Relaxed structures from a DFT study of these cases:
- Ta (Im-3m)
- pseudomorphic Ta on Ir(100)

They can include metastable forms and reference structures, such as a clean host or a free molecule. Learned potentials proposed many of the starting structures, and made any amorphous part.

Whole layers (Ir9Ta), relaxed in r2SCAN+rVV10 with the first 2 atoms held:
10
Lattice="2.7111 0 0 0 2.7111 0 0 0 37.3" pbc="T T F"
Ir 0 0 2
Ir 1.355 1.355 3.917
Ir 0 0 5.83
Ir 1.355 1.355 7.76
Ir 0 0 9.668
Ir 1.355 1.355 11.588
Ir 0 0 13.516
Ir 1.355 1.355 15.402
Ir 0 0 17.355
Ta 1.355 1.355 19.358

Whole layers (Ir9Ta), relaxed in PBEsol with the first 2 atoms held:
10
Lattice="2.7085 0 0 0 2.7085 0 0 0 37.2649" pbc="T T F"
Ir 0 0 1.998
Ir 1.354 1.354 3.913
Ir 0 0 5.823
Ir 1.354 1.354 7.749
Ir 0 0 9.657
Ir 1.354 1.354 11.574
Ir 0 0 13.498
Ir 1.354 1.354 15.383
Ir 0 0 17.332
Ta 1.354 1.354 19.329

Whole layers (Ir9Ta), relaxed in rev-vdW-DF2 with the first 2 atoms held:
10
Lattice="2.7288 0 0 0 2.7288 0 0 0 37.5443" pbc="T T F"
Ir 0 0 2.013
Ir 1.364 1.364 3.943
Ir 0 0 5.866
Ir 1.364 1.364 7.806
Ir 0 0 9.727
Ir 1.364 1.364 11.659
Ir 0 0 13.597
Ir 1.364 1.364 15.495
Ir 0 0 17.464
Ta 1.364 1.364 19.467

Whole layers (Ir9Ta), relaxed in RPBE with the first 2 atoms held:
10
Lattice="2.7481 0 0 0 2.7481 0 0 0 37.8099" pbc="T T F"
Ir 0 0 2.027
Ir 1.374 1.374 3.97
Ir 0 0 5.907
Ir 1.374 1.374 7.862
Ir 0 0 9.797
Ir 1.374 1.374 11.741
Ir 0 0 13.695
Ir 1.374 1.374 15.604
Ir 0 0 17.59
Ta 1.374 1.374 19.605

Whole layers (Ir9Ta2), relaxed in r2SCAN+rVV10 with the first 2 atoms held:
11
Lattice="2.7111 0 0 0 2.7111 0 0 0 37.3" pbc="T T F"
Ir 0 0 2
Ir 1.355 1.355 3.917
Ir 0.001 0.001 5.83
Ir 1.358 1.358 7.759
Ir 0.003 0.003 9.668
Ir 1.359 1.359 11.585
Ir 0.004 0.004 13.515
Ir 1.36 1.36 15.411
Ir 0.004 0.004 17.338
Ta 1.36 1.36 19.418
Ta 0.005 0.005 21.696

Whole layers (Ir9Ta2), relaxed in PBEsol with the first 2 atoms held:
11
Lattice="2.7085 0 0 0 2.7085 0 0 0 37.2649" pbc="T T F"
Ir 0 0 1.998
Ir 1.354 1.354 3.913
Ir 2.708 2.708 5.823
Ir 1.353 1.353 7.749
Ir 2.707 2.707 9.658
Ir 1.352 1.352 11.573
Ir 2.706 2.706 13.5
Ir 1.352 1.352 15.393
Ir 2.706 2.706 17.321
Ta 1.352 1.352 19.389
Ta 2.707 2.707 21.653

Whole layers (Ir9Ta2), relaxed in rev-vdW-DF2 with the first 2 atoms held:
11
Lattice="2.7288 0 0 0 2.7288 0 0 0 37.5443" pbc="T T F"
Ir 0 0 2.013
Ir 1.364 1.364 3.943
Ir 0.001 0.001 5.866
Ir 1.366 1.366 7.807
Ir 0.002 0.002 9.729
Ir 1.367 1.367 11.658
Ir 0.003 0.003 13.6
Ir 1.368 1.368 15.505
Ir 0.004 0.004 17.452
Ta 1.368 1.368 19.526
Ta 0.004 0.004 21.801

Whole layers (Ir9Ta2), relaxed in RPBE with the first 2 atoms held:
11
Lattice="2.7481 0 0 0 2.7481 0 0 0 37.8099" pbc="T T F"
Ir 0 0 2.027
Ir 1.374 1.374 3.97
Ir 0 0 5.907
Ir 1.374 1.374 7.862
Ir 0.001 0.001 9.798
Ir 1.375 1.375 11.741
Ir 0.001 0.001 13.697
Ir 1.375 1.375 15.616
Ir 0.001 0.001 17.575
Ta 1.376 1.376 19.672
Ta 0.002 0.002 21.969

Whole layers (Ir9Ta3), relaxed in r2SCAN+rVV10 with the first 2 atoms held:
12
Lattice="2.7111 0 0 0 2.7111 0 0 0 37.3" pbc="T T F"
Ir 0 0 2
Ir 1.355 1.355 3.917
Ir 0 0 5.83
Ir 1.356 1.356 7.759
Ir 0 0 9.668
Ir 1.356 1.356 11.585
Ir 0 0 13.512
Ir 1.356 1.356 15.41
Ir 0.001 0.001 17.336
Ta 1.356 1.356 19.408
Ta 0.001 0.001 21.808
Ta 1.356 1.356 24.144

Whole layers (Ir9Ta3), relaxed in PBEsol with the first 2 atoms held:
12
Lattice="2.7085 0 0 0 2.7085 0 0 0 37.2649" pbc="T T F"
Ir 0 0 1.998
Ir 1.354 1.354 3.913
Ir 0 0 5.822
Ir 1.354 1.354 7.749
Ir 0 0 9.657
Ir 1.354 1.354 11.572
Ir 0 0 13.497
Ir 1.354 1.354 15.392
Ir 0 0 17.318
Ta 1.354 1.354 19.381
Ta 2.708 2.708 21.768
Ta 1.354 1.354 24.08

Whole layers (Ir9Ta3), relaxed in rev-vdW-DF2 with the first 2 atoms held:
12
Lattice="2.7288 0 0 0 2.7288 0 0 0 37.5443" pbc="T T F"
Ir 0 0 2.013
Ir 1.364 1.364 3.943
Ir 0 0 5.866
Ir 1.365 1.365 7.807
Ir 0 0 9.729
Ir 1.365 1.365 11.659
Ir 0 0 13.597
Ir 1.365 1.365 15.506
Ir 0.001 0.001 17.45
Ta 1.365 1.365 19.521
Ta 0 0 21.916
Ta 1.365 1.365 24.242

Whole layers (Ir9Ta3), relaxed in RPBE with the first 2 atoms held:
12
Lattice="2.7481 0 0 0 2.7481 0 0 0 37.8099" pbc="T T F"
Ir 0 0 2.027
Ir 1.374 1.374 3.97
Ir 0 0 5.906
Ir 1.374 1.374 7.862
Ir 0 0 9.797
Ir 1.375 1.375 11.741
Ir 0.001 0.001 13.694
Ir 1.375 1.375 15.615
Ir 0.001 0.001 17.572
Ta 1.375 1.375 19.663
Ta 0.001 0.001 22.087
Ta 1.375 1.375 24.441

Whole layers (Ir9Ta), relaxed in r2SCAN+rVV10 with the first 2 atoms held:
10
Lattice="2.7111 0 0 0 2.7111 0 0 0 37.3" pbc="T T F"
Ir 0 0 2
Ir 1.355 1.355 3.917
Ir 0 0 5.828
Ir 1.355 1.355 7.755
Ir 0 0 9.67
Ir 1.355 1.355 11.592
Ir 0 0 13.493
Ir 1.355 1.355 15.435
Ta 0 0 17.468
Ir 1.355 1.355 19.361

Whole layers (Ir9Ta), relaxed in PBEsol with the first 2 atoms held:
10
Lattice="2.7085 0 0 0 2.7085 0 0 0 37.2649" pbc="T T F"
Ir 0 0 1.998
Ir 1.354 1.354 3.913
Ir 0 0 5.821
Ir 1.354 1.354 7.747
Ir 0 0 9.661
Ir 1.354 1.354 11.58
Ir 0 0 13.48
Ir 1.354 1.354 15.42
Ta 0 0 17.452
Ir 1.354 1.354 19.341

Whole layers (Ir9Ta), relaxed in rev-vdW-DF2 with the first 2 atoms held:
10
Lattice="2.7288 0 0 0 2.7288 0 0 0 37.5443" pbc="T T F"
Ir 0 0 2.013
Ir 1.364 1.364 3.943
Ir 0 0 5.864
Ir 1.364 1.364 7.804
Ir 0 0 9.732
Ir 1.364 1.364 11.665
Ir 0 0 13.578
Ir 1.364 1.364 15.538
Ta 0 0 17.573
Ir 1.364 1.364 19.473

Whole layers (Ir9Ta), relaxed in RPBE with the first 2 atoms held:
10
Lattice="2.7481 0 0 0 2.7481 0 0 0 37.8099" pbc="T T F"
Ir 0 0 2.027
Ir 1.374 1.374 3.97
Ir 0 0 5.905
Ir 1.374 1.374 7.859
Ir 0 0 9.8
Ir 1.374 1.374 11.748
Ir 0 0 13.673
Ir 1.374 1.374 15.648
Ta 0 0 17.701
Ir 1.374 1.374 19.612
